Relaxed point defects in Sr2AuO3 (C2/m)

Each is one defect in a periodic cell, named by the atoms that it adds and removes. Nearby atoms may have rearranged, and its site needn't be the most stable one. Unless it was free, the lattice is the bulk crystal's, which may come from another functional.

Au in place of one O atom (Au11O29Sr20, charge +1), loosely relaxed in r2SCAN+rVV10:
60
Lattice="2.9028 -3.4587 -8.3078 3.7483 -5.1881 8.3069 -6.6511 -8.6468 0.001" pbc="T T T"
O 2.247 -3.458 -6.405
Sr -2.779 -10.345 -5.587
Sr 3.679 -5.252 -5.075
O -0.475 -10.403 -4.867
O -0.489 -6.953 -4.875
Au 1.393 -3.445 -4.169
Au 1.41 -7.02 -4.125
O -3.222 -8.584 -3.62
O -3.275 -12.086 -3.492
O 3.328 -6.975 -3.342
Sr -0.945 -8.625 -2.774
Sr -0.974 -5.147 -2.755
Sr -0.929 -12.094 -2.711
Sr -4.003 -10.321 -2.02
O 0.718 -13.789 -1.872
O 0.7 -10.344 -1.902
O 0.62 -6.865 -1.882
O 0.69 -3.434 -1.868
Sr -4.119 -6.844 -1.634
Sr 2.516 -12.054 -1.545
Sr 2.468 -8.601 -1.471
Sr 2.467 -5.177 -1.408
O -1.888 -10.309 -0.831
O -1.884 -13.739 -0.705
O 4.696 -8.443 -0.672
O -1.899 -3.378 -0.677
O -1.954 -6.884 -0.616
Au 0.03 -17.213 0.017
Au 0.023 -13.835 -0.006
Au -0.004 -10.344 -0.043
Au -0.016 -6.882 0.004
Au -0.008 -3.513 0.013
O 1.913 -6.893 0.639
O 1.917 -13.965 0.698
O 1.905 -10.398 0.677
Au -4.742 -10.083 0.693
O 1.937 -3.651 0.723
Sr -2.442 -12.123 1.532
Sr 4.183 -10.374 1.482
Sr 4.162 -6.923 1.475
Sr -2.495 -5.187 1.519
Sr -2.374 -8.583 1.562
O -0.697 -10.352 1.837
O -0.676 -13.85 1.859
O -0.631 -6.892 1.898
O -0.677 -3.475 1.9
Sr 0.989 -12.078 2.683
Sr 0.973 -8.649 2.747
Sr 0.983 -5.192 2.76
O 3.229 -8.657 3.471
O 3.238 -5.174 3.515
O -3.468 -10.394 3.572
Au -1.472 -13.744 4.107
Au -1.489 -10.403 4.142
Au -1.436 -6.943 4.157
O 0.482 -10.387 4.782
O 0.504 -6.951 4.85
Sr 2.784 -6.862 5.625
Sr -3.896 -12.093 5.69
O -2.182 -13.77 6.437

Au in place of one O atom (Au11O29Sr20, charge +3), loosely relaxed in r2SCAN+rVV10:
60
Lattice="2.9028 -3.4587 -8.3078 3.7483 -5.1881 8.3069 -6.6511 -8.6468 0.001" pbc="T T T"
O 2.107 -3.478 -6.067
O 2.07 -6.95 -5.908
Sr -2.714 -10.38 -5.65
Sr 3.759 -5.259 -5.079
O -0.43 -10.388 -4.904
O -0.488 -6.924 -4.759
Au 1.416 -3.437 -4.178
Au 1.384 -6.922 -4.029
O -3.229 -8.608 -3.679
O -3.279 -12.076 -3.516
O 3.278 -6.89 -3.279
Sr -0.982 -8.634 -2.761
Sr -0.93 -12.08 -2.706
Sr -1.044 -5.102 -2.667
O 0.801 -3.384 -2.261
O 0.675 -6.854 -2.065
Sr -3.954 -10.309 -2.013
O 0.704 -10.339 -1.937
O 0.667 -13.794 -1.799
Sr -4.142 -6.829 -1.596
Sr 2.495 -12.05 -1.518
Sr 2.477 -8.613 -1.455
Sr 2.449 -5.121 -1.342
O -1.867 -10.307 -0.807
O 4.707 -8.43 -0.706
O -1.936 -6.918 -0.689
O -1.912 -13.724 -0.624
O -1.936 -3.418 -0.643
Au -0.004 -6.903 -0.063
Au 0.033 -17.087 -0.046
Au 0.018 -10.34 -0.048
Au -0.013 -13.816 0.077
Au -0.044 -3.574 0.062
Au -4.844 -10.059 0.636
O 1.907 -6.889 0.608
O 1.924 -10.382 0.665
O 1.89 -13.912 0.754
O 1.897 -3.625 0.776
Sr 4.234 -10.377 1.395
Sr 4.156 -6.931 1.416
Sr -2.468 -12.06 1.489
Sr -2.381 -8.604 1.48
Sr -2.491 -5.185 1.498
O -0.669 -10.334 1.849
O -0.629 -6.902 1.849
O -0.74 -13.822 2.041
Sr 1.038 -12.042 2.669
Sr 1.01 -8.645 2.74
Sr 1.032 -5.214 2.694
O 3.306 -5.158 3.415
O 3.278 -8.647 3.475
O -3.442 -10.38 3.635
Au -1.436 -13.77 4.021
Au -1.406 -6.919 4.106
Au -1.487 -10.368 4.187
O 0.46 -10.362 4.812
O 0.513 -6.912 4.808
Sr -3.929 -12.068 5.707
Sr 2.745 -6.847 5.721
O -2.05 -13.76 5.936

Au in place of one O atom (Au11O29Sr20, charge -1), loosely relaxed in r2SCAN+rVV10:
60
Lattice="2.9028 -3.4587 -8.3078 3.7483 -5.1881 8.3069 -6.6511 -8.6468 0.001" pbc="T T T"
O 2.274 -3.304 -6.399
Sr -2.794 -10.294 -5.564
Sr 3.753 -5.253 -5.286
O -0.528 -7.009 -4.814
O -0.495 -10.294 -4.708
Au 1.403 -7.01 -4.155
Au 1.395 -3.596 -4.197
Au 1.5 -10.173 -4.088
O -3.255 -8.662 -3.567
O -3.273 -12.194 -3.512
O 3.338 -6.944 -3.438
Sr -0.97 -5.171 -2.786
Sr -0.954 -12.18 -2.683
Sr -0.991 -8.657 -2.737
Sr -4.061 -10.44 -1.961
O 0.734 -10.492 -1.887
O 0.611 -6.858 -1.884
O 0.679 -3.448 -1.879
O 0.756 -13.852 -1.845
Sr 2.348 -8.622 -1.501
Sr -4.129 -6.951 -1.523
Sr 2.453 -5.207 -1.467
O -1.816 -10.497 -1.022
O -1.897 -13.833 -0.731
O 4.419 -8.645 -0.662
O -1.911 -6.676 -0.742
O -1.897 -3.297 -0.689
Au -0.017 -10.422 -0.059
Au 0.018 -17.027 0.004
Au 0.014 -13.812 0.005
Au -0.041 -6.859 -0.01
Au 0.016 -3.454 0.001
O 1.858 -10.404 0.74
Au -4.33 -9.411 0.689
O 1.866 -7.011 0.679
O 1.885 -3.797 0.675
O 1.903 -13.836 0.751
Sr 4.228 -10.257 1.286
Sr 4.168 -6.889 1.396
Sr -2.558 -12.008 1.455
Sr -2.494 -5.134 1.503
O -0.723 -13.765 1.848
O -0.681 -10.366 1.827
O -0.648 -6.826 1.883
O -0.686 -3.414 1.872
Sr -2.247 -8.59 2.175
Sr 1.052 -8.635 2.638
Sr 0.99 -12.075 2.667
Sr 1.001 -5.174 2.713
O 3.23 -8.732 3.444
O 3.22 -5.208 3.485
O -3.44 -10.491 3.715
Au -1.494 -13.815 4.098
Au -1.441 -10.609 4.214
O 0.516 -10.449 4.773
O 0.54 -6.921 4.798
Sr -3.95 -12.15 5.718
Sr 2.751 -6.845 5.706
O -2.196 -13.787 6.425
Sr -0.353 -8.666 6.734

Au in place of one O atom (Au11O29Sr20, charge -3), loosely relaxed in r2SCAN+rVV10:
60
Lattice="2.9028 -3.4587 -8.3078 3.7483 -5.1881 8.3069 -6.6511 -8.6468 0.001" pbc="T T T"
O 2.144 -6.82 -6.069
O 2.178 -3.363 -5.987
Sr -2.698 -10.317 -5.792
O -0.471 -10.076 -4.921
O -0.463 -6.816 -4.825
Au 1.516 -9.916 -4.156
Au 1.481 -6.877 -4.085
Au 1.454 -3.133 -4.118
O -3.326 -8.676 -3.392
Sr -0.211 -12.045 -3.346
O 3.385 -7.093 -3.324
Au -2.865 -12.541 -3.182
Sr -0.959 -5.099 -2.844
Sr -1.081 -8.641 -2.656
Sr -1.126 -15.33 -2.427
O 0.8 -3.238 -2.226
O 0.705 -6.928 -2.144
O 0.796 -13.714 -2.034
O 0.667 -10.308 -1.935
Sr -4.22 -6.83 -1.522
Sr 2.473 -12.066 -1.358
Sr -4.246 -10.23 -1.404
Sr 2.452 -8.645 -1.401
Sr 2.287 -5.264 -1.111
O -1.937 -3.711 -0.831
O -2.004 -7.077 -0.744
O 4.662 -8.834 -0.597
O -1.99 -10.279 -0.543
O -2.111 -14.104 -0.324
Au -0.053 -7.029 -0.054
Au -0.001 -10.405 -0.038
Au -0.068 -3.671 -0.033
Au -0.047 -0.152 0.013
Au -0.062 -13.879 0.057
O 1.964 -10.528 0.576
O 1.918 -6.986 0.645
O 1.95 -13.83 0.707
O -4.719 -8.697 0.65
O 1.893 -3.554 0.713
Sr -2.407 -8.623 1.324
Sr -2.427 -12.141 1.397
Sr -2.424 -5.117 1.446
Sr 4.113 -6.966 1.608
Sr 4.121 -10.267 1.691
O -0.611 -10.401 1.864
O -0.737 -6.846 1.999
O -0.733 -13.835 2.256
Sr 1.085 -1.767 2.369
Sr 1.075 -12.095 2.629
Sr 1.004 -5.147 2.644
Sr 0.758 -8.604 2.889
O -3.267 -10.392 3.125
O 2.973 -8.797 3.346
O 3.265 -5.22 3.353
Au -1.408 -10.752 4.04
Au -1.484 -13.791 4.154
O 0.536 -10.628 4.748
O 0.472 -6.919 4.961
Sr 2.722 -6.8 5.676
O -2.233 -13.645 6.054

O in place of one Sr atom (Au10O31Sr19, charge -2), loosely relaxed in r2SCAN+rVV10:
60
Lattice="2.9028 -3.4587 -8.3078 3.7483 -5.1881 8.3069 -6.6511 -8.6468 0.001" pbc="T T T"
O 2.087 -3.555 -6.425
Sr 3.857 -5.254 -5.494
Sr -2.848 -10.403 -5.435
O -0.534 -6.765 -4.689
O -0.607 -10.24 -4.613
Au 1.407 -10.326 -4.174
Au 1.446 -6.878 -4.174
Au 1.431 -3.458 -4.132
O -3.244 -12.151 -3.524
O 3.407 -6.932 -3.512
O -3.256 -8.642 -3.43
Sr -0.946 -12.107 -2.73
Sr -0.939 -8.597 -2.681
Sr -0.953 -5.1 -2.745
O 0.711 -10.327 -1.867
O 0.768 -6.842 -1.93
O 0.748 -13.784 -1.807
O 0.796 -3.321 -1.835
Sr -4.07 -6.841 -1.715
Sr 2.535 -12.045 -1.57
Sr 2.51 -8.613 -1.517
Sr 2.543 -5.122 -1.522
Sr -4.078 -10.235 -1.318
O -1.768 -6.736 -0.933
O -1.868 -13.953 -0.773
O -1.816 -10.691 -0.779
O 4.764 -8.675 -0.82
O -1.848 -3.367 -0.849
Au 0.089 -6.865 -0.062
Au -0.006 -13.852 0.036
Au 0.045 -10.454 0.002
Au 6.581 -8.631 0.034
Au -0.002 -3.44 0
O -3.743 -8.232 0.339
O 1.96 -10.307 0.649
O 2 -6.895 0.577
O 1.853 -13.783 0.837
O 1.878 -3.411 0.794
O -4.96 -8.651 1.077
Sr -2.62 -6.009 1.389
Sr -2.496 -11.903 1.582
Sr 4.125 -10.575 1.551
Sr 4.109 -6.926 1.6
O -0.775 -3.626 1.833
O -0.763 -13.866 1.886
O -0.52 -10.573 1.907
O -0.469 -6.926 1.859
Sr 1.026 -12.217 2.732
Sr 0.897 -8.716 2.711
Sr 0.955 -5.18 2.75
O 3.218 -8.587 3.527
O 3.254 -5.255 3.516
O -3.479 -10.556 3.667
Au -1.497 -10.344 4.128
Au -1.462 -13.872 4.194
O 0.473 -10.279 4.799
O 0.465 -6.903 4.809
Sr -3.869 -12.089 5.639
Sr 2.784 -6.879 5.577
O -2.175 -13.752 6.509

O in place of one Sr atom (Au10O31Sr19, charge -4), relaxed in r2SCAN+rVV10:
60
Lattice="2.9028 -3.4587 -8.3078 3.7483 -5.1881 8.3069 -6.6511 -8.6468 0.001" pbc="T T T"
O 2.37 -3.505 -6.436
Sr -2.287 -10.527 -5.955
O -1.115 -12.346 -5.09
Sr 3.755 -5.171 -5.101
O -0.518 -6.698 -4.869
O -0.363 -9.598 -4.835
Au 1.501 -10.099 -4.195
Au 1.414 -6.978 -4.166
Au 1.392 -3.506 -4.151
O -3.268 -8.635 -3.402
O 3.332 -7.042 -3.334
O -3.415 -12.25 -3.173
Sr -1.011 -5.238 -2.855
Sr -0.976 -12.048 -2.784
Sr -0.997 -8.619 -2.705
O 0.649 -13.775 -2.01
O 0.688 -10.401 -1.891
O 0.677 -6.941 -1.916
O 0.573 -3.506 -1.923
Sr -4.153 -10.387 -1.653
Sr 2.486 -12.146 -1.574
Sr -4.102 -6.952 -1.565
Sr 2.485 -8.675 -1.477
Sr 2.501 -5.162 -1.384
O -1.856 -10.293 -0.894
O -1.811 -6.661 -0.765
O -1.831 -14.028 -0.743
O 4.726 -8.733 -0.602
O -1.949 -3.388 -0.618
Au 0.086 -13.858 -0.085
Au 0.05 -0.071 -0.055
Au -0.005 -10.335 -0.026
Au 0.094 -6.798 -0.015
Au 0.004 -3.355 -0.025
O -4.606 -8.604 0.296
O 2.045 -13.827 0.471
O 2.053 -6.88 0.548
O 1.988 -3.354 0.473
O 1.916 -10.395 0.624
Sr 4.337 -6.876 1.445
Sr -2.312 -5.193 1.388
Sr 4.145 -10.35 1.549
Sr -2.98 -10.153 1.507
O -0.402 -14.026 1.837
O -0.573 -10.217 1.893
O -0.329 -6.532 1.924
O -0.588 -3.329 1.886
Sr 1.475 -4.841 2.494
Sr 0.945 -12.129 2.648
Sr 0.883 -8.5 2.77
O -3.525 -11.626 3.446
O 3.213 -8.812 3.415
O 3.329 -5.889 3.477
Au -1.58 -11.143 4.043
Au -1.397 -14.154 4.079
O 0.359 -10.541 4.749
O 0.438 -7.106 4.95
Sr 2.731 -6.987 5.561
Sr -3.946 -12.181 5.761
O -2.301 -13.893 6.336

O in place of one Sr atom (Au10O31Sr19, charge -3, atomic moments summing to 0.9 μB), loosely relaxed in r2SCAN+rVV10:
60
Lattice="2.9028 -3.4587 -8.3078 3.7483 -5.1881 8.3069 -6.6511 -8.6468 0.001" pbc="T T T"
O 2.101 -3.603 -6.402
Sr -2.847 -10.453 -5.464
Sr 3.867 -5.249 -5.508
O -0.554 -6.754 -4.695
O -0.62 -10.226 -4.594
Au 1.392 -10.339 -4.178
Au 1.428 -6.885 -4.192
Au 1.42 -3.436 -4.125
O -3.241 -12.189 -3.538
O 3.391 -6.95 -3.542
O -3.245 -8.615 -3.449
Sr -0.957 -5.062 -2.768
Sr -0.968 -12.106 -2.725
Sr -0.966 -8.579 -2.683
O 0.672 -10.334 -1.864
O 0.748 -6.765 -1.95
O 0.752 -13.759 -1.818
O 0.776 -3.292 -1.845
Sr -4.079 -6.841 -1.694
Sr 2.532 -12.025 -1.582
Sr 2.433 -8.585 -1.568
Sr 2.542 -5.075 -1.525
Sr -4.119 -10.177 -1.11
O -1.762 -6.685 -0.958
O 4.616 -8.662 -0.929
O -1.87 -13.946 -0.769
O -1.837 -10.721 -0.76
O -1.861 -3.344 -0.819
Au 0.085 -6.828 -0.076
Au 0.002 -13.856 0.029
Au 0.023 -10.476 0.012
Au 6.596 -8.633 0.036
Au 0.005 -3.434 0.002
O -3.554 -8.181 0.385
O 1.995 -6.877 0.558
O 1.937 -10.326 0.66
O 1.912 -3.428 0.749
O 1.865 -13.79 0.827
O -4.722 -8.7 1.176
Sr -2.626 -6.048 1.391
Sr 4.151 -10.575 1.479
Sr 4.128 -6.984 1.539
Sr -2.499 -11.974 1.642
O -0.46 -6.936 1.85
O -0.751 -13.916 1.877
O -0.535 -10.606 1.917
O -0.737 -3.608 1.859
Sr 1.024 -12.245 2.725
Sr 0.896 -8.73 2.708
Sr 0.96 -5.198 2.757
O 3.199 -8.558 3.531
O 3.262 -5.262 3.471
O -3.48 -10.594 3.695
Au -1.501 -10.351 4.138
Au -1.459 -13.891 4.185
O 0.469 -10.262 4.803
O 0.455 -6.932 4.776
Sr 2.772 -6.832 5.614
Sr -3.901 -12.106 5.692
O -2.138 -13.718 6.495

O in place of one Au atom (Au9O31Sr20, charge +1), loosely relaxed in r2SCAN+rVV10:
60
Lattice="2.9028 -3.4587 -8.3078 3.7483 -5.1881 8.3069 -6.6511 -8.6468 0.001" pbc="T T T"
O 2.057 -3.461 -5.936
Sr -2.667 -10.473 -5.819
O -0.404 -6.887 -4.923
O -0.466 -10.353 -4.824
Au 1.504 -6.89 -4.226
Au 1.441 -3.448 -4.061
O -3.225 -8.615 -3.589
O 3.39 -6.979 -3.451
O -3.293 -12.157 -3.447
Sr -1.022 -12.129 -2.76
Sr -1.023 -8.676 -2.77
Sr -1.041 -5.174 -2.703
O 0.782 -3.431 -2.091
O 0.613 -6.889 -2.005
O 0.674 -13.842 -1.867
O 0.583 -10.426 -1.852
Sr 2.322 -8.652 -1.585
Sr 2.494 -12.097 -1.521
Sr 2.522 -5.213 -1.52
Sr -4.246 -10.279 -1.209
Sr -4.248 -6.995 -1.224
O 4.451 -8.667 -0.794
O -1.885 -3.442 -0.7
O -1.903 -13.869 -0.638
O -1.935 -10.397 -0.565
O -1.913 -6.87 -0.636
O 5.846 -8.675 -0.285
Au 0.031 -6.878 -0.055
Au 0.036 -3.503 -0.036
Au -0.004 -13.797 0.058
Au -0.008 -10.411 0.056
O 1.967 -6.905 0.537
O 1.919 -13.828 0.714
O 1.931 -10.41 0.658
O 1.939 -3.457 0.667
O -4.57 -8.647 0.754
Sr 4.276 -10.319 1.3
Sr 4.25 -6.99 1.318
Sr -2.483 -12.088 1.541
Sr -2.369 -8.628 1.547
Sr -2.454 -5.189 1.519
O -0.55 -6.858 1.854
O -0.637 -3.449 1.91
O -0.617 -10.407 1.989
O -0.725 -13.863 2.102
Sr 1.079 -1.638 2.502
Sr 1.078 -12.1 2.697
Sr 1.031 -8.628 2.79
Sr 1.056 -5.164 2.782
O 3.363 -5.203 3.409
O -3.389 -10.415 3.552
O 3.267 -8.61 3.624
Au -1.375 -13.842 4.074
Au -1.465 -10.399 4.235
Au -1.435 -6.917 4.152
O 0.499 -6.939 4.827
O 0.468 -10.323 4.853
Sr -3.912 -12.166 5.763
Sr 2.74 -6.839 5.774
O -2.029 -13.826 5.935

O in place of one Au atom (Au9O31Sr20, charge -1), loosely relaxed in r2SCAN+rVV10:
60
Lattice="2.9028 -3.4587 -8.3078 3.7483 -5.1881 8.3069 -6.6511 -8.6468 0.001" pbc="T T T"
Au 2.896 -3.46 -8.126
O 2.148 -3.488 -6.249
Sr -2.841 -10.458 -5.367
Sr 3.8 -5.131 -5.35
O -0.424 -7.131 -4.891
O -0.457 -10.408 -4.841
Au 1.491 -7.083 -4.191
Au 1.48 -10.335 -4.135
O 3.414 -6.945 -3.47
O -3.095 -12.109 -3.403
O -3.257 -8.624 -3.433
Sr -0.858 -12.098 -2.74
Sr -0.957 -8.619 -2.7
Sr -0.94 -5.176 -2.726
O 0.705 -3.445 -2.066
O 0.698 -10.309 -1.871
O 0.724 -6.872 -1.881
O 0.706 -13.857 -1.84
Sr -4.089 -10.459 -1.713
Sr 2.569 -5.11 -1.69
Sr 2.533 -12.098 -1.508
Sr 2.506 -8.615 -1.444
Sr -4.135 -6.922 -1.443
O -1.905 -10.33 -0.679
O -1.872 -6.888 -0.721
O -1.837 -3.436 -0.719
O -1.881 -13.918 -0.643
O 4.751 -8.683 -0.567
Au 0.118 -3.482 -0.133
Au 0.037 -13.868 0.033
Au 0.011 -10.382 -0.007
Au 0.026 -6.92 -0.009
O 2.047 -3.536 0.422
O 1.971 -13.775 0.645
O 1.946 -10.447 0.617
O 1.911 -6.99 0.721
O -4.793 -8.575 0.92
Sr 4.252 -10.472 1.42
Sr -2.478 -12.137 1.483
Sr 4.188 -6.941 1.531
Sr -2.456 -5.238 1.516
Sr -2.536 -8.703 1.612
O -0.487 -3.507 1.767
O -0.626 -13.873 1.92
O -0.66 -10.451 1.873
O -0.68 -6.971 1.853
Sr 1.057 -12.12 2.671
Sr 0.955 -8.681 2.738
Sr 1.035 -5.258 2.744
O 3.184 -9.424 3.347
O -3.374 -10.375 3.476
O 3.119 -7.933 3.533
O 3.278 -4.991 3.529
Au -1.449 -13.669 4.206
Au -1.431 -10.402 4.173
O 0.481 -10.38 4.913
O 0.483 -6.846 4.93
Sr -3.854 -12.105 5.633
Sr 2.785 -6.857 5.707
O -2.202 -13.829 6.625

O in place of one Au atom (Au9O31Sr20, charge -3), loosely relaxed in r2SCAN+rVV10:
60
Lattice="2.9028 -3.4587 -8.3078 3.7483 -5.1881 8.3069 -6.6511 -8.6468 0.001" pbc="T T T"
Sr 0.411 -5.049 -6.332
O 2.197 -3.309 -6.297
Sr -2.833 -10.362 -5.379
Sr 3.613 -5.075 -5.274
O -0.526 -7.218 -4.855
O -0.493 -10.442 -4.844
Au 1.46 -7.424 -4.168
O 1.462 -5.155 -4.166
Au 1.45 -10.36 -4.133
O 3.437 -7.23 -3.472
O -3.032 -11.882 -3.392
O -3.305 -8.569 -3.412
Sr -0.715 -5.063 -3.049
Sr -0.832 -12.069 -2.73
Sr -0.982 -8.62 -2.659
Sr 2.494 -5.051 -1.98
O 0.734 -3.319 -2.018
O 0.753 -13.852 -1.855
O 0.671 -6.881 -1.871
O 0.773 -10.319 -1.78
Sr -4.092 -10.384 -1.659
Sr -4.154 -6.932 -1.457
Sr 2.512 -8.587 -1.407
O -1.828 -3.465 -0.901
O -1.886 -13.78 -0.812
O -1.876 -10.329 -0.697
O -1.946 -6.976 -0.659
O 4.713 -8.512 -0.541
Au 0.034 -3.38 -0.145
Au -0.001 -13.82 -0.013
Au -0.036 -6.883 -0.012
Au -0.035 -17.214 0.124
Au 0.01 -10.358 0.061
O 1.919 -3.406 0.567
O 1.9 -13.798 0.684
O 1.843 -6.893 0.733
O -4.771 -8.527 0.764
O 1.88 -10.381 0.884
Sr -2.54 -12.12 1.389
Sr -2.504 -5.141 1.467
Sr 4.064 -6.934 1.65
Sr -2.595 -8.641 1.651
O -0.664 -3.41 1.72
O -0.745 -6.866 1.842
O -0.726 -13.818 1.852
O -0.79 -10.418 1.882
Sr 0.978 -5.13 2.615
Sr 0.965 -12.111 2.706
Sr 0.824 -8.617 2.752
O 3.033 -8.439 3.397
O 3.264 -5.103 3.423
O -3.466 -10.413 3.573
Au -1.481 -13.676 4.171
Au -1.472 -10.491 4.16
O 0.528 -10.44 4.751
O 0.489 -7.005 4.877
Sr 2.822 -6.918 5.4
Sr -3.899 -12.106 5.66
O -2.277 -13.834 6.549
Sr -0.301 -8.645 6.672

O in place of one Au atom (Au9O31Sr20, charge -2, atomic moments summing to 0.8 μB), loosely relaxed in r2SCAN+rVV10:
60
Lattice="2.9028 -3.4587 -8.3078 3.7483 -5.1881 8.3069 -6.6511 -8.6468 0.001" pbc="T T T"
Au -3.789 -12.045 -8.166
Sr 0.399 -5.055 -6.389
O 2.194 -3.328 -6.275
Sr -2.831 -10.36 -5.384
Sr 3.666 -5.077 -5.304
O -0.499 -7.183 -4.85
O -0.477 -10.373 -4.829
Au 1.462 -7.379 -4.17
O 1.462 -5.255 -4.166
Au 1.453 -10.248 -4.137
O 3.412 -7.19 -3.477
O -3.062 -11.931 -3.405
O -3.309 -8.564 -3.41
Sr -0.769 -5.076 -3.012
Sr -0.857 -12.075 -2.717
Sr -1.01 -8.623 -2.63
O 0.732 -3.349 -2.029
O 0.74 -13.858 -1.856
O 0.667 -6.889 -1.867
Sr 2.508 -5.067 -1.911
O 0.772 -10.333 -1.797
Sr -4.105 -10.392 -1.667
Sr 2.505 -8.594 -1.358
Sr -4.173 -6.939 -1.443
O -1.83 -3.479 -0.905
O -1.89 -13.789 -0.793
O -1.876 -10.347 -0.713
O -1.948 -6.977 -0.652
O 4.707 -8.526 -0.519
Au 0.036 -3.4 -0.153
Au -0.002 -13.825 -0.009
Au 0.01 -10.373 0.047
Au -0.036 -6.898 -0.006
O 1.923 -3.44 0.553
O 1.9 -13.798 0.683
O 1.848 -6.911 0.733
O -4.779 -8.549 0.787
O 1.883 -10.379 0.86
Sr -2.523 -12.118 1.374
Sr -2.5 -5.135 1.42
Sr -2.589 -8.633 1.633
Sr 4.081 -6.934 1.661
O -0.659 -3.408 1.715
O -0.741 -6.869 1.849
O -0.716 -13.816 1.861
O -0.778 -10.409 1.873
Sr 1.008 -5.126 2.581
Sr 0.975 -12.107 2.694
Sr 0.851 -8.617 2.727
O 3.058 -8.481 3.42
O 3.266 -5.093 3.433
O -3.452 -10.376 3.561
Au -1.481 -13.666 4.177
Au -1.472 -10.445 4.154
O 0.514 -10.403 4.752
O 0.477 -6.934 4.854
Sr 2.824 -6.923 5.395
Sr -3.907 -12.112 5.668
O -2.287 -13.84 6.565
Sr -0.309 -8.645 6.669
